Relaxed structures from a DFT study of these cases:
- a 2-atom Nb cluster on Cu(111)
- a single Nb adatom on Cu(111)
- a 3-atom Nb cluster on Cu(111)
- a 4-atom Nb cluster on Cu(111)
- a 5-atom Nb cluster on Cu(111)
- a 6-atom Nb cluster on Cu(111)

They can include metastable forms and reference structures, such as a clean host or a free molecule. Learned potentials proposed many of the starting structures, and made any amorphous part.

A slab (Cu64Nb, net moment 3.6 μB), relaxed in r2SCAN+rVV10 with the first 32 atoms held:
65
Lattice="10.0709 0 0 5.0354 8.7217 0 0 0 24.7" pbc="T T F"
Cu 1.259 0.727 2
Cu 3.777 0.727 2
Cu 6.294 0.727 2
Cu 8.812 0.727 2
Cu 2.518 2.907 2
Cu 5.035 2.907 2
Cu 7.553 2.907 2
Cu 10.071 2.907 2
Cu 3.777 5.088 2
Cu 6.294 5.088 2
Cu 8.812 5.088 2
Cu 11.33 5.088 2
Cu 5.035 7.268 2
Cu 7.553 7.268 2
Cu 10.071 7.268 2
Cu 12.589 7.268 2
Cu 2.518 1.454 4.056
Cu 5.035 1.454 4.056
Cu 7.553 1.454 4.056
Cu 10.071 1.454 4.056
Cu 3.777 3.634 4.056
Cu 6.294 3.634 4.056
Cu 8.812 3.634 4.056
Cu 11.33 3.634 4.056
Cu 5.035 5.814 4.056
Cu 7.553 5.814 4.056
Cu 10.071 5.814 4.056
Cu 12.589 5.814 4.056
Cu 6.294 7.995 4.056
Cu 8.812 7.995 4.056
Cu 11.33 7.995 4.056
Cu 13.848 7.995 4.056
Cu -0.001 0 6.088
Cu 2.515 0.005 6.09
Cu 3.79 2.183 6.11
Cu 6.293 2.182 6.065
Cu 8.819 2.176 6.075
Cu 11.327 2.184 6.104
Cu 5.04 4.349 6.11
Cu 2.52 4.359 6.096
Cu 7.554 4.38 6.059
Cu 10.071 4.353 6.105
Cu 6.289 6.541 6.09
Cu 8.814 6.54 6.09
Cu 11.336 6.546 6.105
Cu 13.843 6.542 6.104
Cu 10.055 8.711 6.059
Cu 12.596 8.718 6.075
Cu 6.241 0.682 8.044
Cu 7.566 2.976 8.045
Cu 1.264 0.725 8.124
Cu 3.768 0.722 8.133
Cu 8.823 0.721 8.141
Cu 2.523 2.909 8.128
Cu 3.777 5.082 8.128
Cu 6.295 5.097 8.133
Cu 8.818 5.101 8.128
Cu 11.336 5.085 8.128
Cu 5.039 7.265 8.124
Cu 7.551 7.269 8.117
Cu 10.062 7.257 8.128
Cu 5.076 2.884 8.212
Cu 10.053 2.896 8.177
Cu 12.59 7.291 8.176
Nb 7.329 1.582 10.091

A slab (Cu64Nb, net moment 3.6 μB), relaxed in r2SCAN+rVV10 with the first 32 atoms held:
65
Lattice="10.0709 0 0 5.0354 8.7217 0 0 0 24.7" pbc="T T F"
Cu 1.259 0.727 2
Cu 3.777 0.727 2
Cu 6.294 0.727 2
Cu 8.812 0.727 2
Cu 2.518 2.907 2
Cu 5.035 2.907 2
Cu 7.553 2.907 2
Cu 10.071 2.907 2
Cu 3.777 5.088 2
Cu 6.294 5.088 2
Cu 8.812 5.088 2
Cu 11.33 5.088 2
Cu 5.035 7.268 2
Cu 7.553 7.268 2
Cu 10.071 7.268 2
Cu 12.589 7.268 2
Cu 2.518 1.454 4.056
Cu 5.035 1.454 4.056
Cu 7.553 1.454 4.056
Cu 10.071 1.454 4.056
Cu 3.777 3.634 4.056
Cu 6.294 3.634 4.056
Cu 8.812 3.634 4.056
Cu 11.33 3.634 4.056
Cu 5.035 5.814 4.056
Cu 7.553 5.814 4.056
Cu 10.071 5.814 4.056
Cu 12.589 5.814 4.056
Cu 6.294 7.995 4.056
Cu 8.812 7.995 4.056
Cu 11.33 7.995 4.056
Cu 13.848 7.995 4.056
Cu 5.035 0.004 6.089
Cu 1.261 2.182 6.071
Cu 3.768 2.183 6.107
Cu 6.301 2.183 6.107
Cu 8.809 2.182 6.071
Cu 2.516 4.352 6.107
Cu 5.035 4.36 6.097
Cu 7.553 4.352 6.107
Cu 10.07 4.374 6.068
Cu 3.782 6.546 6.107
Cu 6.287 6.546 6.107
Cu 8.808 6.539 6.089
Cu 11.333 6.539 6.089
Cu 5.035 8.718 6.072
Cu 7.564 8.715 6.068
Cu 12.577 8.715 6.068
Cu 1.304 0.699 8.073
Cu 3.785 0.723 8.127
Cu 6.284 0.723 8.127
Cu 8.765 0.699 8.074
Cu 5.034 2.91 8.129
Cu 10.07 2.961 8.072
Cu 3.779 5.085 8.128
Cu 6.29 5.085 8.128
Cu 8.809 5.097 8.127
Cu 11.331 5.097 8.127
Cu 7.559 7.26 8.127
Cu 10.07 7.268 8.117
Cu 12.58 7.261 8.127
Cu 2.489 2.891 8.189
Cu 7.579 2.891 8.189
Cu 5.034 7.298 8.188
Nb 10.071 1.457 10.089

A slab (Cu64Nb, net moment 3.7 μB), relaxed in RPBE with the first 32 atoms held:
65
Lattice="10.3891 0 0 5.1946 8.9972 0 0 0 25.4805" pbc="T T F"
Cu 1.299 0.75 2.063
Cu 3.896 0.75 2.063
Cu 6.493 0.75 2.063
Cu 9.091 0.75 2.063
Cu 2.598 2.999 2.063
Cu 5.194 2.999 2.063
Cu 7.792 2.999 2.063
Cu 10.389 2.999 2.063
Cu 3.896 5.249 2.063
Cu 6.493 5.249 2.063
Cu 9.091 5.249 2.063
Cu 11.688 5.249 2.063
Cu 5.194 7.498 2.063
Cu 7.792 7.498 2.063
Cu 10.389 7.498 2.063
Cu 12.987 7.498 2.063
Cu 2.598 1.5 4.184
Cu 5.194 1.5 4.184
Cu 7.792 1.5 4.184
Cu 10.389 1.5 4.184
Cu 3.896 3.749 4.184
Cu 6.493 3.749 4.184
Cu 9.091 3.749 4.184
Cu 11.688 3.749 4.184
Cu 5.194 5.998 4.184
Cu 7.792 5.998 4.184
Cu 10.389 5.998 4.184
Cu 12.987 5.998 4.184
Cu 6.493 8.248 4.184
Cu 9.091 8.248 4.184
Cu 11.688 8.248 4.184
Cu 14.286 8.248 4.184
Cu 5.195 0.004 6.273
Cu 1.3 2.25 6.258
Cu 3.887 2.253 6.294
Cu 6.502 2.253 6.294
Cu 9.089 2.25 6.258
Cu 2.596 4.489 6.294
Cu 5.195 4.499 6.281
Cu 7.793 4.489 6.294
Cu 10.389 4.51 6.255
Cu 9.087 6.746 6.273
Cu 11.691 6.746 6.273
Cu 3.903 6.754 6.294
Cu 6.486 6.754 6.294
Cu 5.195 8.995 6.259
Cu 7.801 8.992 6.255
Cu 12.977 8.992 6.256
Cu 1.346 0.722 8.33
Cu 9.043 0.723 8.33
Cu 10.389 3.054 8.329
Cu 3.906 0.746 8.373
Cu 6.483 0.746 8.373
Cu 2.568 2.982 8.441
Cu 5.194 3.002 8.376
Cu 7.821 2.983 8.441
Cu 3.898 5.247 8.376
Cu 6.491 5.247 8.376
Cu 9.088 5.259 8.373
Cu 11.69 5.259 8.373
Cu 5.195 7.53 8.44
Cu 7.8 7.491 8.373
Cu 10.389 7.498 8.361
Cu 12.978 7.491 8.373
Nb 10.39 1.503 10.358

A slab (Cu64Nb, net moment 3.5 μB), relaxed in PBEsol with the first 32 atoms held:
65
Lattice="10.08 0 0 5.04 8.7295 0 0 0 24.7222" pbc="T T F"
Cu 1.26 0.728 2.002
Cu 3.78 0.728 2.002
Cu 6.3 0.728 2.002
Cu 8.82 0.728 2.002
Cu 2.52 2.91 2.002
Cu 5.04 2.91 2.002
Cu 7.56 2.91 2.002
Cu 10.08 2.91 2.002
Cu 3.78 5.093 2.002
Cu 6.3 5.093 2.002
Cu 8.82 5.093 2.002
Cu 11.34 5.093 2.002
Cu 5.04 7.275 2.002
Cu 7.56 7.275 2.002
Cu 10.08 7.275 2.002
Cu 12.6 7.275 2.002
Cu 2.52 1.455 4.06
Cu 5.04 1.455 4.06
Cu 7.56 1.455 4.06
Cu 10.08 1.455 4.06
Cu 3.78 3.637 4.06
Cu 6.3 3.637 4.06
Cu 8.82 3.637 4.06
Cu 11.34 3.637 4.06
Cu 5.04 5.819 4.06
Cu 7.56 5.819 4.06
Cu 10.08 5.819 4.06
Cu 12.6 5.819 4.06
Cu 6.3 8.002 4.06
Cu 8.82 8.002 4.06
Cu 11.34 8.002 4.06
Cu 13.861 8.002 4.06
Cu 5.04 0.004 6.094
Cu 1.263 2.184 6.078
Cu 3.772 2.186 6.114
Cu 6.308 2.186 6.114
Cu 8.818 2.184 6.078
Cu 2.519 4.356 6.114
Cu 5.04 4.365 6.101
Cu 7.561 4.356 6.114
Cu 10.08 4.38 6.07
Cu 8.816 6.545 6.094
Cu 11.344 6.545 6.094
Cu 3.787 6.552 6.113
Cu 6.293 6.552 6.113
Cu 5.04 8.727 6.078
Cu 7.573 8.722 6.07
Cu 12.587 8.722 6.07
Cu 1.315 0.696 8.082
Cu 3.791 0.724 8.133
Cu 6.29 0.724 8.133
Cu 8.766 0.696 8.082
Cu 5.04 2.913 8.134
Cu 10.08 2.974 8.081
Cu 3.783 5.09 8.134
Cu 6.297 5.09 8.134
Cu 8.817 5.103 8.133
Cu 11.343 5.103 8.133
Cu 7.568 7.267 8.132
Cu 10.08 7.275 8.119
Cu 12.592 7.267 8.132
Cu 2.492 2.894 8.2
Cu 7.588 2.894 8.199
Cu 5.04 7.306 8.199
Nb 10.081 1.458 10.019

A slab (Cu64Nb2), relaxed in r2SCAN+rVV10 with the first 32 atoms held:
66
Lattice="10.0709 0 0 5.0354 8.7217 0 0 0 24.7" pbc="T T F"
Cu 1.259 0.727 2
Cu 3.777 0.727 2
Cu 6.294 0.727 2
Cu 8.812 0.727 2
Cu 2.518 2.907 2
Cu 5.035 2.907 2
Cu 7.553 2.907 2
Cu 10.071 2.907 2
Cu 3.777 5.088 2
Cu 6.294 5.088 2
Cu 8.812 5.088 2
Cu 11.33 5.088 2
Cu 5.035 7.268 2
Cu 7.553 7.268 2
Cu 10.071 7.268 2
Cu 12.589 7.268 2
Cu 2.518 1.454 4.056
Cu 5.035 1.454 4.056
Cu 7.553 1.454 4.056
Cu 10.071 1.454 4.056
Cu 3.777 3.634 4.056
Cu 6.294 3.634 4.056
Cu 8.812 3.634 4.056
Cu 11.33 3.634 4.056
Cu 5.035 5.814 4.056
Cu 7.553 5.814 4.056
Cu 10.071 5.814 4.056
Cu 12.589 5.814 4.056
Cu 6.294 7.995 4.056
Cu 8.812 7.995 4.056
Cu 11.33 7.995 4.056
Cu 13.848 7.995 4.056
Cu 6.323 6.524 6.045
Cu 7.552 0.005 6.092
Cu 10.059 0.01 6.079
Cu 3.774 2.183 6.104
Cu 6.287 2.207 6.063
Cu 8.807 2.175 6.103
Cu 11.322 2.175 6.109
Cu 7.559 4.349 6.105
Cu 5.027 4.377 6.111
Cu 10.076 4.357 6.097
Cu 12.59 4.373 6.113
Cu 8.82 6.539 6.102
Cu 11.323 6.545 6.088
Cu 13.834 6.548 6.08
Cu 7.537 8.718 6.107
Cu 10.046 8.713 6.064
Cu 6.184 0.79 8.011
Cu 5.135 7.221 8.008
Cu 3.736 0.738 8.138
Cu 2.506 2.918 8.134
Cu 5.006 2.94 8.142
Cu 10.067 2.916 8.136
Cu 6.315 5.071 8.138
Cu 8.815 5.082 8.126
Cu 11.318 5.087 8.141
Cu 12.545 7.237 8.14
Cu 7.579 7.257 8.135
Cu 1.239 0.713 8.169
Cu 8.83 0.747 8.182
Cu 7.533 2.879 8.171
Cu 3.78 5.125 8.188
Cu 10.071 7.295 8.166
Nb 7.241 0.156 10.202
Nb 14.062 7.727 10.196

A slab (Cu64Nb2), relaxed in r2SCAN+rVV10 with the first 32 atoms held:
66
Lattice="10.0709 0 0 5.0354 8.7217 0 0 0 24.7" pbc="T T F"
Cu 1.259 0.727 2
Cu 3.777 0.727 2
Cu 6.294 0.727 2
Cu 8.812 0.727 2
Cu 2.518 2.907 2
Cu 5.035 2.907 2
Cu 7.553 2.907 2
Cu 10.071 2.907 2
Cu 3.777 5.088 2
Cu 6.294 5.088 2
Cu 8.812 5.088 2
Cu 11.33 5.088 2
Cu 5.035 7.268 2
Cu 7.553 7.268 2
Cu 10.071 7.268 2
Cu 12.589 7.268 2
Cu 2.518 1.454 4.056
Cu 5.035 1.454 4.056
Cu 7.553 1.454 4.056
Cu 10.071 1.454 4.056
Cu 3.777 3.634 4.056
Cu 6.294 3.634 4.056
Cu 8.812 3.634 4.056
Cu 11.33 3.634 4.056
Cu 5.035 5.814 4.056
Cu 7.553 5.814 4.056
Cu 10.071 5.814 4.056
Cu 12.589 5.814 4.056
Cu 6.294 7.995 4.056
Cu 8.812 7.995 4.056
Cu 11.33 7.995 4.056
Cu 13.848 7.995 4.056
Cu 5.066 8.708 6.047
Cu 2.528 0.001 6.104
Cu 5.026 0 6.083
Cu 7.547 0.001 6.069
Cu 3.754 2.174 6.068
Cu 6.29 2.182 6.092
Cu 8.795 2.192 6.089
Cu 11.313 2.181 6.11
Cu 5.03 4.388 6.063
Cu 7.546 4.351 6.107
Cu 10.063 4.357 6.11
Cu 12.586 4.363 6.104
Cu 6.301 6.533 6.103
Cu 8.816 6.536 6.099
Cu 11.331 6.555 6.114
Cu 13.843 6.558 6.108
Cu 8.909 0.68 8.011
Cu 4.935 2.982 8.016
Cu 1.286 0.722 8.136
Cu 6.265 0.673 8.105
Cu 2.48 2.919 8.144
Cu 3.747 5.121 8.136
Cu 8.803 5.092 8.137
Cu 11.315 5.095 8.135
Cu 5.056 7.256 8.138
Cu 7.557 7.269 8.127
Cu 10.057 7.265 8.147
Cu 3.787 0.76 8.176
Cu 7.54 2.924 8.215
Cu 10.041 2.894 8.174
Cu 6.275 5.075 8.16
Cu 12.597 7.295 8.183
Nb 7.758 1.157 10.196
Nb 5.884 2.161 10.197

A slab (Cu64Nb2), relaxed in RPBE with the first 32 atoms held:
66
Lattice="10.3891 0 0 5.1946 8.9972 0 0 0 25.4805" pbc="T T F"
Cu 1.299 0.75 2.063
Cu 3.896 0.75 2.063
Cu 6.493 0.75 2.063
Cu 9.091 0.75 2.063
Cu 2.598 2.999 2.063
Cu 5.194 2.999 2.063
Cu 7.792 2.999 2.063
Cu 10.389 2.999 2.063
Cu 3.896 5.249 2.063
Cu 6.493 5.249 2.063
Cu 9.091 5.249 2.063
Cu 11.688 5.249 2.063
Cu 5.194 7.498 2.063
Cu 7.792 7.498 2.063
Cu 10.389 7.498 2.063
Cu 12.987 7.498 2.063
Cu 2.598 1.5 4.184
Cu 5.194 1.5 4.184
Cu 7.792 1.5 4.184
Cu 10.389 1.5 4.184
Cu 3.896 3.749 4.184
Cu 6.493 3.749 4.184
Cu 9.091 3.749 4.184
Cu 11.688 3.749 4.184
Cu 5.194 5.998 4.184
Cu 7.792 5.998 4.184
Cu 10.389 5.998 4.184
Cu 12.987 5.998 4.184
Cu 6.493 8.248 4.184
Cu 9.091 8.248 4.184
Cu 11.688 8.248 4.184
Cu 14.286 8.248 4.184
Cu 5.189 4.524 6.247
Cu 5.223 8.985 6.231
Cu 2.61 0.001 6.287
Cu 5.189 0.002 6.271
Cu 7.785 0.005 6.258
Cu 3.875 2.243 6.253
Cu 11.671 2.25 6.292
Cu 6.49 2.251 6.276
Cu 9.072 2.261 6.275
Cu 7.784 4.486 6.294
Cu 10.381 4.493 6.292
Cu 12.984 4.501 6.285
Cu 6.5 6.739 6.284
Cu 9.095 6.743 6.279
Cu 11.691 6.762 6.297
Cu 14.279 6.766 6.29
Cu 9.191 0.702 8.262
Cu 5.092 3.074 8.263
Cu 1.33 0.744 8.374
Cu 6.461 0.7 8.367
Cu 3.909 0.785 8.426
Cu 2.558 3.013 8.381
Cu 10.36 2.985 8.419
Cu 6.475 5.232 8.407
Cu 3.866 5.285 8.375
Cu 9.085 5.252 8.376
Cu 11.675 5.257 8.374
Cu 5.219 7.484 8.376
Cu 7.798 7.497 8.367
Cu 10.376 7.493 8.385
Cu 12.996 7.532 8.434
Cu 7.782 3.015 8.477
Nb 7.98 1.21 10.489
Nb 6.104 2.247 10.49

A slab (Cu64Nb2), relaxed in PBEsol with the first 32 atoms held:
66
Lattice="10.08 0 0 5.04 8.7295 0 0 0 24.7222" pbc="T T F"
Cu 1.26 0.728 2.002
Cu 3.78 0.728 2.002
Cu 6.3 0.728 2.002
Cu 8.82 0.728 2.002
Cu 2.52 2.91 2.002
Cu 5.04 2.91 2.002
Cu 7.56 2.91 2.002
Cu 10.08 2.91 2.002
Cu 3.78 5.093 2.002
Cu 6.3 5.093 2.002
Cu 8.82 5.093 2.002
Cu 11.34 5.093 2.002
Cu 5.04 7.275 2.002
Cu 7.56 7.275 2.002
Cu 10.08 7.275 2.002
Cu 12.6 7.275 2.002
Cu 2.52 1.455 4.06
Cu 5.04 1.455 4.06
Cu 7.56 1.455 4.06
Cu 10.08 1.455 4.06
Cu 3.78 3.637 4.06
Cu 6.3 3.637 4.06
Cu 8.82 3.637 4.06
Cu 11.34 3.637 4.06
Cu 5.04 5.819 4.06
Cu 7.56 5.819 4.06
Cu 10.08 5.819 4.06
Cu 12.6 5.819 4.06
Cu 6.3 8.002 4.06
Cu 8.82 8.002 4.06
Cu 11.34 8.002 4.06
Cu 13.861 8.002 4.06
Cu 5.072 8.716 6.05
Cu 2.532 0.001 6.108
Cu 5.031 0 6.087
Cu 7.556 0.002 6.074
Cu 3.757 2.175 6.072
Cu 6.297 2.185 6.094
Cu 8.804 2.194 6.093
Cu 11.324 2.183 6.113
Cu 5.035 4.393 6.066
Cu 7.553 4.355 6.112
Cu 10.072 4.36 6.112
Cu 12.597 4.367 6.106
Cu 6.307 6.539 6.106
Cu 8.825 6.541 6.102
Cu 11.343 6.56 6.117
Cu 13.856 6.564 6.111
Cu 8.922 0.681 8.015
Cu 4.939 2.987 8.018
Cu 1.291 0.722 8.139
Cu 6.27 0.674 8.107
Cu 2.483 2.923 8.147
Cu 3.751 5.127 8.139
Cu 8.812 5.093 8.14
Cu 11.327 5.1 8.135
Cu 5.063 7.263 8.141
Cu 7.567 7.274 8.129
Cu 10.067 7.27 8.148
Cu 3.792 0.761 8.185
Cu 7.548 2.926 8.222
Cu 10.052 2.896 8.178
Cu 6.282 5.08 8.165
Cu 12.61 7.305 8.191
Nb 7.758 1.154 10.182
Nb 5.888 2.164 10.184

A slab (Cu64Nb3, net moment 0.3 μB), relaxed in r2SCAN+rVV10 with the first 32 atoms held:
67
Lattice="10.0709 0 0 5.0354 8.7217 0 0 0 24.7" pbc="T T F"
Cu 1.259 0.727 2
Cu 3.777 0.727 2
Cu 6.294 0.727 2
Cu 8.812 0.727 2
Cu 2.518 2.907 2
Cu 5.035 2.907 2
Cu 7.553 2.907 2
Cu 10.071 2.907 2
Cu 3.777 5.088 2
Cu 6.294 5.088 2
Cu 8.812 5.088 2
Cu 11.33 5.088 2
Cu 5.035 7.268 2
Cu 7.553 7.268 2
Cu 10.071 7.268 2
Cu 12.589 7.268 2
Cu 2.518 1.454 4.056
Cu 5.035 1.454 4.056
Cu 7.553 1.454 4.056
Cu 10.071 1.454 4.056
Cu 3.777 3.634 4.056
Cu 6.294 3.634 4.056
Cu 8.812 3.634 4.056
Cu 11.33 3.634 4.056
Cu 5.035 5.814 4.056
Cu 7.553 5.814 4.056
Cu 10.071 5.814 4.056
Cu 12.589 5.814 4.056
Cu 6.294 7.995 4.056
Cu 8.812 7.995 4.056
Cu 11.33 7.995 4.056
Cu 13.848 7.995 4.056
Cu 0.008 0.008 6.076
Cu 2.531 0.007 6.078
Cu 5.054 0.008 6.076
Cu 7.567 0.015 6.115
Cu 1.269 2.192 6.076
Cu 3.794 2.191 6.077
Cu 6.303 2.185 6.115
Cu 8.831 2.185 6.115
Cu 2.531 4.378 6.07
Cu 5.056 4.364 6.115
Cu 7.567 4.374 6.114
Cu 10.078 4.364 6.115
Cu 3.78 6.542 6.069
Cu 6.306 6.543 6.076
Cu 8.828 6.543 6.076
Cu 11.353 6.543 6.07
Cu 1.24 0.755 8.096
Cu 3.824 0.753 8.097
Cu 7.568 2.915 8.136
Cu 2.532 2.965 8.078
Cu 3.785 5.099 8.131
Cu 11.35 5.099 8.132
Cu 7.569 7.237 8.095
Cu 5.007 7.251 8.075
Cu 10.129 7.25 8.078
Cu 12.603 7.268 8.131
Cu 6.308 0.722 8.176
Cu 8.829 0.722 8.177
Cu 5.039 2.92 8.176
Cu 10.097 2.92 8.177
Cu 6.299 5.103 8.177
Cu 8.837 5.103 8.177
Nb 2.533 1.427 10.264
Nb 6.337 8.017 10.261
Nb 8.798 8.018 10.264

A slab (Cu64Nb3, net moment 0.9 μB), relaxed in r2SCAN+rVV10 with the first 32 atoms held:
67
Lattice="10.0709 0 0 5.0354 8.7217 0 0 0 24.7" pbc="T T F"
Cu 1.259 0.727 2
Cu 3.777 0.727 2
Cu 6.294 0.727 2
Cu 8.812 0.727 2
Cu 2.518 2.907 2
Cu 5.035 2.907 2
Cu 7.553 2.907 2
Cu 10.071 2.907 2
Cu 3.777 5.088 2
Cu 6.294 5.088 2
Cu 8.812 5.088 2
Cu 11.33 5.088 2
Cu 5.035 7.268 2
Cu 7.553 7.268 2
Cu 10.071 7.268 2
Cu 12.589 7.268 2
Cu 2.518 1.454 4.056
Cu 5.035 1.454 4.056
Cu 7.553 1.454 4.056
Cu 10.071 1.454 4.056
Cu 3.777 3.634 4.056
Cu 6.294 3.634 4.056
Cu 8.812 3.634 4.056
Cu 11.33 3.634 4.056
Cu 5.035 5.814 4.056
Cu 7.553 5.814 4.056
Cu 10.071 5.814 4.056
Cu 12.589 5.814 4.056
Cu 6.294 7.995 4.056
Cu 8.812 7.995 4.056
Cu 11.33 7.995 4.056
Cu 13.848 7.995 4.056
Cu 0.036 0.007 6.127
Cu 2.512 0.008 6.056
Cu 7.602 -0.001 6.055
Cu 1.265 2.167 6.09
Cu 3.801 2.203 6.056
Cu 6.293 2.205 6.091
Cu 8.825 2.187 6.113
Cu 5.038 4.35 6.127
Cu 7.568 4.37 6.113
Cu 10.088 4.367 6.113
Cu 12.593 4.403 6.055
Cu 3.791 6.549 6.111
Cu 6.282 6.522 6.055
Cu 8.849 6.551 6.089
Cu 11.334 6.569 6.127
Cu 10.091 8.711 6.056
Cu 3.792 0.735 7.98
Cu 6.408 0.734 8
Cu 2.483 3.001 8.001
Cu 7.519 7.191 7.998
Cu 8.875 0.732 8.142
Cu 6.283 5.055 8.142
Cu 11.323 5.139 8.143
Cu 7.562 2.911 8.161
Cu 10.091 2.912 8.16
Cu 3.777 5.094 8.154
Cu 8.827 5.102 8.16
Cu 5.06 7.265 8.154
Cu 12.61 7.289 8.154
Cu 1.328 0.726 8.314
Cu 5.016 2.873 8.315
Cu 10.066 7.328 8.315
Nb 5.22 0.779 10.236
Nb 3.047 1.95 10.239
Nb 8.144 8.204 10.235

A slab (Cu64Nb3), relaxed in RPBE with the first 32 atoms held:
67
Lattice="10.3891 0 0 5.1946 8.9972 0 0 0 25.4805" pbc="T T F"
Cu 1.299 0.75 2.063
Cu 3.896 0.75 2.063
Cu 6.493 0.75 2.063
Cu 9.091 0.75 2.063
Cu 2.598 2.999 2.063
Cu 5.194 2.999 2.063
Cu 7.792 2.999 2.063
Cu 10.389 2.999 2.063
Cu 3.896 5.249 2.063
Cu 6.493 5.249 2.063
Cu 9.091 5.249 2.063
Cu 11.688 5.249 2.063
Cu 5.194 7.498 2.063
Cu 7.792 7.498 2.063
Cu 10.389 7.498 2.063
Cu 12.987 7.498 2.063
Cu 2.598 1.5 4.184
Cu 5.194 1.5 4.184
Cu 7.792 1.5 4.184
Cu 10.389 1.5 4.184
Cu 3.896 3.749 4.184
Cu 6.493 3.749 4.184
Cu 9.091 3.749 4.184
Cu 11.688 3.749 4.184
Cu 5.194 5.998 4.184
Cu 7.792 5.998 4.184
Cu 10.389 5.998 4.184
Cu 12.987 5.998 4.184
Cu 6.493 8.248 4.184
Cu 9.091 8.248 4.184
Cu 11.688 8.248 4.184
Cu 14.286 8.248 4.184
Cu 5.187 0 6.267
Cu 7.785 0.004 6.295
Cu 10.383 0 6.267
Cu 3.891 2.244 6.268
Cu 6.481 2.243 6.297
Cu 9.09 2.243 6.297
Cu 11.679 2.244 6.268
Cu 5.194 4.492 6.295
Cu 7.785 4.502 6.297
Cu 10.376 4.492 6.295
Cu 12.98 4.501 6.258
Cu 6.489 6.744 6.267
Cu 9.081 6.744 6.267
Cu 11.687 6.742 6.257
Cu 14.273 6.742 6.257
Cu 7.785 8.994 6.27
Cu 2.591 3.037 8.339
Cu 5.151 7.473 8.338
Cu 10.419 7.474 8.338
Cu 6.491 0.734 8.416
Cu 9.081 0.735 8.416
Cu 1.255 0.767 8.367
Cu 3.927 0.767 8.369
Cu 5.18 3.005 8.416
Cu 7.786 2.996 8.377
Cu 10.393 3.006 8.416
Cu 3.883 5.249 8.369
Cu 6.475 5.249 8.416
Cu 9.097 5.249 8.416
Cu 11.689 5.25 8.369
Cu 7.784 7.453 8.367
Cu 12.98 7.487 8.369
Nb 2.591 1.422 10.576
Nb 6.547 8.278 10.576
Nb 9.021 8.275 10.577

A slab (Cu64Nb3), relaxed in PBEsol with the first 32 atoms held:
67
Lattice="10.08 0 0 5.04 8.7295 0 0 0 24.7222" pbc="T T F"
Cu 1.26 0.728 2.002
Cu 3.78 0.728 2.002
Cu 6.3 0.728 2.002
Cu 8.82 0.728 2.002
Cu 2.52 2.91 2.002
Cu 5.04 2.91 2.002
Cu 7.56 2.91 2.002
Cu 10.08 2.91 2.002
Cu 3.78 5.093 2.002
Cu 6.3 5.093 2.002
Cu 8.82 5.093 2.002
Cu 11.34 5.093 2.002
Cu 5.04 7.275 2.002
Cu 7.56 7.275 2.002
Cu 10.08 7.275 2.002
Cu 12.6 7.275 2.002
Cu 2.52 1.455 4.06
Cu 5.04 1.455 4.06
Cu 7.56 1.455 4.06
Cu 10.08 1.455 4.06
Cu 3.78 3.637 4.06
Cu 6.3 3.637 4.06
Cu 8.82 3.637 4.06
Cu 11.34 3.637 4.06
Cu 5.04 5.819 4.06
Cu 7.56 5.819 4.06
Cu 10.08 5.819 4.06
Cu 12.6 5.819 4.06
Cu 6.3 8.002 4.06
Cu 8.82 8.002 4.06
Cu 11.34 8.002 4.06
Cu 13.861 8.002 4.06
Cu 7.555 0.005 6.119
Cu 3.778 2.184 6.082
Cu 6.29 2.177 6.119
Cu 8.82 2.177 6.119
Cu 11.332 2.184 6.082
Cu 5.042 4.358 6.119
Cu 7.555 4.368 6.119
Cu 10.068 4.358 6.119
Cu 12.595 4.373 6.076
Cu 6.293 6.54 6.082
Cu 8.817 6.54 6.082
Cu 11.344 6.539 6.075
Cu 13.846 6.54 6.076
Cu 7.555 8.727 6.081
Cu 10.08 8.728 6.082
Cu 15.11 8.728 6.082
Cu 1.221 0.744 8.101
Cu 3.809 0.744 8.101
Cu 7.555 2.907 8.14
Cu 2.515 2.957 8.089
Cu 3.769 5.093 8.134
Cu 11.341 5.093 8.134
Cu 4.991 7.247 8.089
Cu 7.555 7.233 8.101
Cu 10.118 7.247 8.088
Cu 12.595 7.265 8.134
Cu 6.294 0.713 8.182
Cu 8.816 0.713 8.182
Cu 5.024 2.913 8.182
Cu 10.086 2.913 8.182
Cu 6.285 5.096 8.182
Cu 8.825 5.097 8.182
Nb 2.516 1.411 10.253
Nb 6.329 8.018 10.254
Nb 8.78 8.018 10.253

A slab (Cu64Nb4), relaxed in r2SCAN+rVV10 with the first 32 atoms held:
68
Lattice="10.0709 0 0 5.0354 8.7217 0 0 0 24.7" pbc="T T F"
Cu 1.259 0.727 2
Cu 3.777 0.727 2
Cu 6.294 0.727 2
Cu 8.812 0.727 2
Cu 2.518 2.907 2
Cu 5.035 2.907 2
Cu 7.553 2.907 2
Cu 10.071 2.907 2
Cu 3.777 5.088 2
Cu 6.294 5.088 2
Cu 8.812 5.088 2
Cu 11.33 5.088 2
Cu 5.035 7.268 2
Cu 7.553 7.268 2
Cu 10.071 7.268 2
Cu 12.589 7.268 2
Cu 2.518 1.454 4.056
Cu 5.035 1.454 4.056
Cu 7.553 1.454 4.056
Cu 10.071 1.454 4.056
Cu 3.777 3.634 4.056
Cu 6.294 3.634 4.056
Cu 8.812 3.634 4.056
Cu 11.33 3.634 4.056
Cu 5.035 5.814 4.056
Cu 7.553 5.814 4.056
Cu 10.071 5.814 4.056
Cu 12.589 5.814 4.056
Cu 6.294 7.995 4.056
Cu 8.812 7.995 4.056
Cu 11.33 7.995 4.056
Cu 13.848 7.995 4.056
Cu 0.005 0.003 6.116
Cu 2.523 0.003 6.093
Cu 3.773 2.193 6.062
Cu 6.29 2.181 6.071
Cu 8.82 2.168 6.091
Cu 11.325 2.177 6.083
Cu 2.521 4.362 6.104
Cu 5.034 4.379 6.081
Cu 7.548 4.374 6.091
Cu 10.073 4.362 6.109
Cu 3.777 6.543 6.124
Cu 6.291 6.536 6.101
Cu 8.812 6.537 6.077
Cu 11.331 6.546 6.11
Cu 10.085 8.711 6.063
Cu 12.609 8.712 6.08
Cu 6.365 0.707 8.072
Cu 3.853 0.76 8.058
Cu 2.478 2.905 8.133
Cu 7.587 2.925 8.09
Cu 10.066 2.908 8.14
Cu 5.031 2.974 8.081
Cu 8.81 5.075 8.142
Cu 7.554 7.235 8.123
Cu 10.036 7.231 8.149
Cu 1.268 0.744 8.175
Cu 8.829 0.733 8.18
Cu 3.76 5.087 8.174
Cu 6.299 5.084 8.179
Cu 11.325 5.086 8.151
Cu 5.042 7.271 8.162
Cu 12.572 7.262 8.179
Nb 2.79 0.028 10.24
Nb 6.202 2.149 10.239
Nb 3.79 2.247 10.406
Nb 10.276 8.673 10.4
